Relaxed point defects in AlTa2O6 (P42/mnm)

Each is one defect in a periodic cell, named by the atoms that it adds and removes. Nearby atoms may have rearranged, and its site needn't be the most stable one. Unless it was free, the lattice is the bulk crystal's, which may come from another functional.

One interstitial H atom (Al4HO24Ta8, net moment 1 μB), relaxed in r2SCAN with the lattice free:
37
Lattice="4.5881 -4.6236 0.0619 0.0488 4.5523 9.0267 -0.1078 -18.3623 -17.9746" pbc="T T T"
O 3.042 -19.807 -14.847
O 1.43 -17.206 -14.778
Al 2.258 -16.164 -13.418
O 0.865 -14.764 -13.352
Ta 4.479 -18.417 -11.96
Ta 2.241 -16.075 -10.366
O 0.822 -14.677 -10.427
O 3.593 -17.55 -10.345
O 1.198 -12.459 -8.965
O 3.208 -15.129 -8.934
O 0.944 -9.839 -7.825
O 3.584 -12.926 -7.464
Ta 2.096 -11.452 -7.407
H 0.725 -10.971 -6.202
Ta 0.021 -9.366 -6.105
O 1.376 -7.875 -5.911
O 3.111 -10.649 -5.821
O 0.892 -5.658 -4.462
O 3.684 -12.952 -4.413
O 3.577 -8.23 -4.442
Al 2.224 -6.948 -4.439
O 3.168 -10.683 -2.973
Ta 4.55 -9.211 -3.012
O 1.348 -7.821 -2.962
O 0.837 -5.478 -1.456
O 3.61 -8.341 -1.42
Ta 2.209 -6.89 -1.35
O 1.228 -3.174 -0.059
Al 4.495 -9.132 0.012
O 3.254 -6.009 0.055
Al 4.562 -4.657 0.058
O 0.88 -0.933 1.429
O 3.692 -3.76 1.507
Ta 2.274 -2.363 1.503
Ta 0.029 -0.08 3.06
O 1.461 1.325 5.994
O 3.17 -1.47 6.053

One interstitial He atom (Al6HeO36Ta12), relaxed in r2SCAN with the lattice free:
55
Lattice="4.6228 4.6754 0 0 0 8.9677 13.8514 0.017 0" pbc="T T T"
Al 4.584 0.006 0.004
Al 9.215 0.023 0.004
Al 13.847 0.039 0.004
O 5.891 1.353 0.004
O 10.525 1.373 0.004
O 15.158 1.386 0.004
O 7.895 3.334 0.004
O 12.529 3.348 0.004
O 17.162 3.367 0.004
O 3.682 0.908 1.449
O 8.299 0.909 1.437
O 12.931 0.934 1.438
Ta 6.899 2.338 1.444
Ta 11.527 2.36 1.446
Ta 16.154 2.382 1.444
O 5.52 3.795 1.449
O 10.123 3.786 1.438
O 14.755 3.811 1.437
Ta 9.215 0.023 3.042
Ta 13.843 0.051 3.044
O 10.618 1.455 3.048
O 15.201 1.522 3.025
O 7.852 3.198 3.025
O 12.436 3.265 3.048
Ta 9.211 4.67 3.044
O 5.976 1.457 3.061
O 3.226 3.247 3.061
O 3.441 0.813 4.488
O 8.216 1.001 4.488
O 12.84 1.031 4.488
Al 16.109 2.346 4.488
He 4.601 2.352 4.488
Al 6.944 2.375 4.488
Al 11.527 2.36 4.488
O 10.213 3.69 4.488
O 14.838 3.719 4.488
O 5.761 3.89 4.488
Ta 9.215 0.023 5.934
Ta 13.843 0.051 5.932
O 5.976 1.457 5.915
O 10.618 1.455 5.928
O 3.226 3.247 5.915
O 12.436 3.265 5.928
Ta 9.211 4.67 5.932
O 15.201 1.522 5.951
O 7.852 3.198 5.951
O 3.682 0.908 7.527
O 8.299 0.909 7.539
O 12.931 0.934 7.538
Ta 6.899 2.338 7.532
Ta 11.527 2.36 7.531
Ta 16.154 2.382 7.532
O 5.52 3.795 7.527
O 10.123 3.786 7.538
O 14.755 3.811 7.539

One interstitial N atom (Al8NO48Ta16, net moment 3 μB), relaxed in r2SCAN with the lattice free:
73
Lattice="9.1911 0 0 -4.5955 -4.5956 9.0638 0 -18.3822 18.1276" pbc="T T T"
O 5.497 -0.87 1.425
O 0.942 -0.797 1.461
O -0.878 -3.664 4.544
O 3.602 -3.611 4.513
Al -2.233 -2.296 4.491
Al 2.237 -2.302 4.491
Ta 4.577 -4.564 5.942
O 3.144 -5.961 6.037
O 7.764 -5.986 5.998
Ta -0.046 -4.587 5.993
O 1.405 -3.18 6.006
O 6.03 -3.197 5.977
O 5.531 -5.441 7.546
Ta 2.268 -6.915 7.641
Ta 6.928 -6.874 7.641
O 0.901 -5.462 7.606
O 5.798 -7.706 9.001
O 3.398 -6.082 9.001
Al 4.615 -4.67 8.985
O 1.315 -7.89 9.07
O -1.31 -5.899 9.07
O 5.755 -9.753 10.312
O 0.927 -10.114 10.514
O 3.658 -8.396 10.525
O -0.898 -8.323 10.489
Ta -2.326 -6.938 10.557
Ta 2.33 -6.85 10.557
Ta 4.624 -9.465 11.969
O -1.5 -10.55 12.122
Ta 0.046 -9.223 12.09
O -3.218 -7.82 12.132
O 1.43 -7.794 12.158
O 2.86 -10.333 12.334
O -0.81 -12.69 13.646
O 0.814 -10.29 13.646
O 3.673 -12.795 13.657
Al -2.223 -11.472 13.662
Al 2.227 -11.507 13.662
O 5.523 -10.185 13.657
O 7.761 -15.187 15.041
Ta 0.023 -13.82 15.006
O 3.194 -15.204 15.069
Ta 4.646 -13.797 15.057
O 1.455 -12.424 15.101
O 6.027 -12.398 15.061
O 0.91 -14.656 16.649
O 5.479 -14.682 16.641
O -0.932 -12.943 16.61
Ta 6.886 -16.134 16.653
Ta 2.309 -16.037 16.653
O 3.699 -12.922 16.669
Al -0.015 -13.715 18.049
O 1.307 -17.01 18.054
O 5.963 -16.965 18.102
O -1.303 -15.16 18.054
O 3.232 -15.206 18.102
Al 4.595 -18.32 18.156
Al 4.601 -13.85 18.156
O -1.155 -17.823 19.376
O 3.672 -17.461 19.578
Ta -2.022 -16.059 19.741
Ta 2.027 -16.112 19.741
N 0.002 -16.085 20.387
Ta -0.024 -18.11 21.033
O -1.373 -19.756 21.196
O 3.169 -19.781 21.222
Ta 4.553 -18.353 21.153
O -3.092 -17.025 21.185
O 1.739 -17.242 21.398
O 5.593 -19.368 22.64
O 0.882 -19.315 22.672
O -0.879 -22.084 25.705
O 3.689 -22.11 25.713

One interstitial Ni atom (Al8NiO48Ta16, net moment 4 μB), relaxed in r2SCAN with the lattice free:
73
Lattice="-0.0274 -9.2517 -0.0001 4.6883 -4.6122 8.9422 -0.055 -18.503 17.8844" pbc="T T T"
O 1.41 -7.808 3.026
O 1.419 -3.24 3.017
Al 2.306 -11.596 4.516
O 0.966 -10.281 4.474
Al 2.329 -6.901 4.516
O 0.97 -5.617 4.457
Ta -0.019 -13.853 5.891
O 1.401 -12.518 5.908
Ta 0.076 -9.195 5.909
O 1.419 -7.835 5.9
O 0.677 -14.868 7.453
O 3.851 -12.935 7.496
O 0.845 -10.204 7.494
O 3.781 -8.316 7.484
Ta 2.302 -11.589 7.604
Ta 2.325 -6.87 7.617
Ni 2.608 -13.841 8.932
O 1.103 -12.654 8.934
O 3.348 -10.497 8.934
O 1.321 -8.013 8.934
O 3.698 -6.05 8.933
Ta 2.297 -16.121 10.25
Ta 2.302 -11.588 10.264
O 0.677 -14.868 10.414
O 3.851 -12.934 10.372
O 0.845 -10.204 10.373
O 3.781 -8.316 10.384
Ta 4.564 -9.29 11.949
Ta 0.048 -18.446 11.958
O 1.391 -17.086 11.968
O 3.212 -15.225 11.961
Ta -0.019 -13.853 11.977
Ta 4.637 -13.903 11.983
O 1.401 -12.518 11.96
O 3.207 -10.66 11.963
O 0.938 -19.532 13.394
O 3.627 -17.475 13.391
Al 2.302 -16.153 13.351
O 0.943 -14.869 13.411
O 3.669 -12.881 13.411
Al 2.306 -11.596 13.351
O 3.176 -19.94 14.816
O 1.382 -17.06 14.841
O 3.223 -15.257 14.843
O 1.364 -21.743 14.851
Ta 2.308 -20.87 16.308
Ta 2.314 -16.136 16.311
O 0.856 -24.002 16.444
O 3.721 -22.25 16.449
O 0.983 -19.356 16.388
O 3.64 -17.627 16.414
Al -0.061 -23.083 17.876
O 1.345 -21.731 17.876
O 3.173 -19.923 17.876
Al 4.455 -18.569 17.876
Al 0.299 -18.512 17.876
O 1.414 -17.075 17.876
O 3.247 -15.255 17.876
Al 4.66 -13.913 17.876
O 0.856 -24.002 19.307
O 3.721 -22.25 19.303
O 3.64 -17.628 19.338
Ta 2.287 -25.388 19.441
Ta 2.308 -20.87 19.444
O 0.983 -19.356 19.364
O 3.195 -24.508 20.909
O 3.176 -19.94 20.936
O 3.642 -22.133 22.342
O 3.599 -26.727 22.361
O 3.152 -29.163 23.789
Ta 4.509 -27.793 23.803
O 3.185 -24.477 23.791
Ta 4.61 -23.154 23.769

One interstitial Zn atom (Al8O48Ta16Zn, net moment 2 μB), relaxed in r2SCAN with the lattice free:
73
Lattice="9.2953 -0.0208 0 -4.6371 -4.7216 8.9204 0.042 -18.9279 17.8409" pbc="T T T"
O 0.862 -0.916 1.407
O 5.596 -0.869 1.449
O 8.194 -3.757 4.407
O 3.574 -3.679 4.438
Al 6.923 -2.438 4.473
Ta 4.598 -4.764 5.767
Ta 0.033 -4.716 5.776
O 3.214 -6.201 5.88
O 7.922 -6.171 5.883
O 6.01 -3.336 5.891
O 1.391 -3.247 5.881
Ta 2.269 -7.08 7.371
Ta 6.957 -6.926 7.453
O 5.52 -5.659 7.51
O 0.959 -5.591 7.468
Zn 4.268 -9.342 8.919
O 1.359 -8.022 8.919
O 5.974 -7.994 8.919
O 3.235 -6.205 8.919
O -1.251 -6.054 8.919
Al 4.531 -4.757 8.919
O -1.099 -8.672 10.209
O 5.863 -10.306 10.288
O 0.981 -10.37 10.357
Ta -2.338 -6.905 10.385
O 3.635 -8.48 10.53
Ta 2.269 -7.08 10.467
O 3.337 -10.941 11.882
O 1.288 -7.994 11.896
O -3.218 -7.937 11.938
O -1.381 -11.006 11.959
Ta -0.079 -9.54 11.996
Ta 4.747 -9.407 12.011
O 1.097 -10.473 13.338
O 8.215 -13.221 13.431
O 3.595 -13.143 13.4
Al 6.944 -11.902 13.364
Al 2.373 -11.789 13.393
O 5.712 -10.56 13.364
Ta 0.11 -14.129 14.747
Ta 4.579 -14.282 14.763
O 1.44 -12.679 14.821
O 7.995 -15.684 14.876
O 5.947 -12.737 14.862
O -1.002 -13.201 16.229
Ta 7.022 -16.602 16.304
Ta 2.356 -16.746 16.368
O 5.64 -15.112 16.402
O 1.226 -15.028 16.47
O 3.559 -13.414 16.55
Al 4.771 -18.912 17.839
O 1.279 -17.616 17.839
O 6.047 -17.498 17.839
O -1.376 -15.732 17.839
O 3.393 -15.653 17.839
Al -4.425 -14.221 17.839
Al 2.273 -14.231 17.839
O -0.959 -18.065 19.288
O 3.801 -18.026 19.252
Ta 2.356 -16.746 19.31
Ta -2.273 -16.581 19.375
O -1.402 -20.387 20.878
O 3.306 -20.356 20.875
O 1.394 -17.521 20.867
O -3.226 -17.432 20.878
Ta -0.018 -18.949 20.992
Ta 4.712 -18.922 20.982
Al 2.394 -21.253 22.286
O 5.733 -20.024 22.315
O 1.118 -19.937 22.341
O -1.36 -20.47 23.719
O 3.699 -22.807 25.312
O -0.836 -22.747 25.347

One interstitial C atom (Al8CO48Ta16), relaxed in r2SCAN with the lattice free:
73
Lattice="9.2154 0.0141 0.0102 -4.5909 4.6349 8.9898 -18.4114 -0.08 17.9965" pbc="T T T"
Ta 4.731 0.002 3.037
Ta 0.051 0.058 2.958
O 6.071 1.373 3.03
O 1.372 1.486 2.982
O 3.656 0.99 4.368
O -0.935 0.853 4.485
Al -2.237 2.227 4.451
O 1.306 1.658 5.619
O -3.22 1.357 5.95
Ta -5.014 0.048 6.065
C 2.045 0.645 6.352
Ta -2.38 2.281 7.401
Ta 2.346 2.32 7.417
O -0.776 0.935 7.502
O -3.715 3.663 7.544
O 0.868 3.703 7.502
O -5.239 1.06 7.738
Al -4.491 -0.007 9.025
O -7.797 1.345 9.047
O -3.086 1.308 9.023
O -1.373 3.234 8.976
Al -0.041 4.567 8.999
Al 4.592 4.588 8.951
Al -9.138 -0.025 9.052
O -5.976 3.221 9.05
O -5.449 0.884 10.49
O -0.792 0.933 10.463
Ta -6.873 2.266 10.502
Ta -2.181 2.27 10.534
O -3.701 3.689 10.451
O 0.865 3.672 10.457
O -3.204 1.401 11.992
O -6.03 3.209 12.045
O -1.389 3.211 12.048
O -7.768 1.409 12.071
O -3.643 3.672 13.408
O -5.544 0.843 13.481
O -10.284 0.937 13.485
Al -6.887 2.344 13.539
Al -2.341 2.271 13.503
O -8.328 3.717 13.516
Ta -9.132 -0.013 14.842
O -12.483 1.395 14.918
O -7.783 1.392 14.9
O -10.541 3.03 14.931
O -5.911 3.127 14.941
Ta -13.825 0.031 15.049
Ta -4.495 4.566 15.068
O -10.156 0.736 16.548
O -14.763 0.793 16.544
O -8.346 3.735 16.496
Ta -6.961 2.372 16.602
Ta -11.475 2.19 16.653
O -12.984 3.509 16.65
O -12.547 1.145 18.026
O -7.962 1.218 17.956
O -10.437 3.326 17.99
O -5.886 3.39 17.986
Ta -16.06 2.207 19.267
Ta -11.516 2.277 19.322
O -14.722 0.774 19.445
O -10.109 0.782 19.445
O -12.835 3.695 19.449
O -8.253 3.713 19.447
O -15.168 3.187 20.95
O -10.505 3.084 21.045
Ta -9.202 4.503 20.98
Ta -13.765 4.558 21.148
Al -16.061 2.377 22.303
O -12.71 3.491 22.477
O -17.413 3.742 22.458
O -19.77 3.084 23.948
O -15.159 3.103 23.88

One interstitial Na atom (Al8NaO48Ta16, net moment 1 μB), relaxed in r2SCAN with the lattice free:
73
Lattice="-0.0071 -9.3271 -0.0051 -4.7314 -4.6622 8.9234 -18.926 -0.0045 17.8443" pbc="T T T"
O -0.972 -8.534 1.37
O -0.924 -3.734 1.417
Al -2.436 -7.05 4.46
O -3.805 -5.636 4.468
O -3.726 -0.995 4.458
O -3.282 -7.941 5.922
O -3.239 -3.251 5.896
O -6.101 -1.451 5.911
Ta -4.656 -9.368 5.973
Ta -4.525 -4.637 6.067
Ta -7.146 -6.968 7.306
O -5.63 -8.368 7.401
O -5.573 -3.789 7.483
Ta -7.113 -2.361 7.537
O -6.06 -10.621 8.875
Al -4.765 -9.33 8.925
O -7.991 -7.952 8.909
O -6.17 -6.074 8.911
O -8.164 -3.436 8.902
Ta -7.005 -11.812 10.223
O -8.482 -10.27 10.312
O -10.249 -8.39 10.344
Ta -7.065 -6.972 10.388
O -8.537 -5.626 10.351
O -10.365 -3.71 10.417
Ta -9.336 -9.394 11.748
Ta -9.446 -4.652 11.842
O -8.039 -12.583 11.92
O -7.99 -7.926 11.932
O -10.854 -6.103 11.932
O -10.985 -10.458 11.971
O -12.57 -8.171 12.082
Na -11.915 -2.724 13.289
O -10.235 -13.19 13.389
Al -11.793 -9.443 13.372
O -10.321 -8.392 13.407
Al -11.696 -6.871 13.386
O -13.128 -5.787 13.388
O -13.323 -1.013 13.388
O -12.578 -8.172 14.683
Ta -14.253 -4.765 14.707
O -11.012 -10.526 14.811
Ta -14.38 -9.362 14.842
O -15.678 -6.086 14.836
O -12.83 -3.377 15.078
O -13.333 -10.286 16.385
O -15.116 -8.405 16.424
O -13.244 -5.672 16.397
O -15.067 -3.765 16.438
Ta -16.537 -6.989 16.547
Ta -16.467 -2.471 16.536
Al -14.212 -9.352 17.823
Al -14.1 -4.672 17.754
O -15.552 -10.596 17.881
O -17.57 -8.126 17.866
O -15.452 -5.949 17.863
O -17.596 -3.47 17.852
Al -18.906 -0.107 17.914
Ta -16.586 -11.696 19.225
Ta -16.64 -6.951 19.195
O -18.078 -10.449 19.267
O -18.077 -5.607 19.29
O -17.623 -8.088 20.544
O -20.434 -10.778 20.841
Ta -19.099 -4.719 20.84
O -20.442 -6.079 20.879
Ta -18.908 -9.362 20.96
O -19.946 -12.928 22.298
Al -21.31 -11.621 22.329
O -20.001 -8.294 22.303
O -20.453 -6.057 23.725
O -22.736 -10.3 25.344
O -22.753 -5.674 25.353

One interstitial F atom (Al8FO48Ta16, net moment 1 μB), relaxed in r2SCAN with the lattice free:
73
Lattice="9.2763 -0.0261 0.0051 -4.6203 -4.5926 8.9421 0.0615 -18.5067 17.8458" pbc="T T T"
O 5.517 -0.944 1.415
O 0.991 -0.914 1.459
O -0.867 -3.686 4.524
O 3.608 -3.549 4.453
Al -2.268 -2.357 4.519
Ta 4.684 -4.593 5.783
O 7.957 -6.071 5.9
O 3.221 -6.023 5.885
O 6.09 -3.224 5.923
O 1.424 -3.13 5.927
Ta 0.143 -4.568 5.97
Ta 2.333 -7.098 7.365
Ta 7.002 -6.909 7.383
O 5.624 -5.558 7.447
O 0.95 -5.55 7.475
O 3.438 -6.198 8.685
Al 4.669 -4.774 8.843
Al 4.763 -9.18 8.893
O 6.12 -7.855 8.919
O -1.337 -5.981 8.915
Al -0.003 -4.63 8.94
Al 0.126 -9.166 8.951
O 1.494 -7.807 8.958
O 1.03 -10.104 10.333
O -0.791 -8.271 10.333
O 5.665 -10.039 10.394
O 3.849 -8.218 10.366
Ta 2.539 -6.575 10.449
Ta -2.185 -6.951 10.498
O -1.316 -10.589 11.922
Ta 4.597 -9.239 11.85
O 1.552 -7.76 11.908
O 3.16 -10.447 12.047
O -3.191 -7.739 11.968
Ta 0.104 -9.173 12.054
Al -2.208 -11.495 13.321
O 3.805 -12.936 13.371
O -0.823 -12.825 13.401
Al 2.423 -11.56 13.37
O 1.057 -10.319 13.423
O -3.641 -10.114 13.362
O 6.138 -12.473 14.746
O 3.321 -15.324 14.838
O 7.926 -15.272 14.797
Ta 0.079 -13.951 14.794
O 1.568 -12.501 14.846
Ta 4.676 -13.981 14.893
O 1.039 -14.733 16.426
O 5.696 -14.701 16.391
O -0.795 -12.99 16.361
O 3.888 -12.92 16.388
Ta 2.374 -16.197 16.549
Ta 7.128 -16.244 16.53
O 5.969 -17.213 17.849
O 1.291 -17.243 17.893
O -1.154 -15.086 17.854
O 3.49 -15.13 17.853
O -1.229 -18.527 19.218
Ta 2.436 -16.177 19.225
Ta -2.297 -16.074 19.197
O 3.815 -17.618 19.271
F -0.359 -16.629 19.796
Ta 0.101 -18.376 20.726
O 3.315 -19.863 20.872
Ta 4.784 -18.421 20.885
O -3.039 -17.1 20.887
O 1.632 -17.131 20.926
O -1.22 -19.997 21.048
O -3.525 -19.481 22.304
O 1.014 -19.38 22.294
Al 2.366 -20.744 22.35
O -0.823 -22.253 25.318
O 3.803 -22.261 25.38
